Relaxed point defects in Ba2CaMoO6 (I4/m)

Each is one defect in a periodic cell, named by the atoms that it adds and removes. Nearby atoms may have rearranged, and its site needn't be the most stable one. Unless it was free, the lattice is the bulk crystal's, which may come from another functional.

One O vacancy (Ba12Ca6Mo6O35, net moment 2 μB), relaxed in r2SCAN:
59
Lattice="8.8772 2.9591 -4.2133 -2.9591 8.8772 -4.2133 20.7134 14.7953 -4.2133" pbc="T T T"
O 25.35 25.325 -12.203
Ba 17.788 20.595 -10.622
Ba 20.838 23.63 -10.612
O 23.542 23.644 -10.357
O 13.181 16.375 -8.606
O 16.386 16.359 -8.514
O 19.121 16.357 -8.514
Ca 8.839 14.719 -8.392
Ca 14.768 14.793 -8.354
O 10.449 16.391 -8.403
O 22.299 16.393 -8.438
Mo 11.836 17.746 -8.428
Mo 17.768 17.721 -8.424
Mo 23.661 17.737 -8.404
O 13.211 19.111 -8.418
O 19.145 19.08 -8.362
O 25.031 19.078 -8.372
Ca 20.694 20.742 -8.423
Ca 14.86 20.751 -8.404
O 10.511 13.181 -8.321
O 16.42 19.089 -8.303
O 22.311 19.12 -8.341
O 19.066 22.35 -8.22
O 7.219 13.105 -7.982
O 11.986 11.786 -6.512
O 17.833 11.89 -6.474
O 17.835 17.593 -6.474
O 11.93 17.655 -6.485
Ba 17.612 14.77 -6.415
Ba 20.736 17.877 -6.411
Ba 5.944 8.728 -6.295
Ba 11.836 8.85 -6.331
Ba 9.022 11.797 -6.324
Ba 14.822 11.822 -6.313
Ba 11.831 14.796 -6.303
Ba 14.789 17.756 -6.283
O 14.759 14.84 -6.162
O 8.882 8.845 -6.138
O 14.636 9.023 -6.109
O 8.894 14.904 -6.12
O 20.587 14.913 -6.125
O 4.358 10.217 -4.366
O 4.337 7.476 -4.325
O 7.52 10.268 -4.25
O 16.154 13.408 -4.27
Mo 20.69 14.81 -4.342
Ca 5.963 5.852 -4.168
O 1.614 7.506 -4.166
O 7.524 7.522 -4.15
O 10.24 7.488 -4.219
Mo 2.995 8.85 -4.23
Mo 8.895 8.872 -4.218
O 10.27 10.22 -4.228
Ca 11.862 11.82 -4.249
O 13.448 10.241 -3.991
O 7.575 4.259 -3.707
O 2.94 2.833 -2.242
Ba 5.782 2.927 -2.057
Ba 8.891 6.045 -2.059
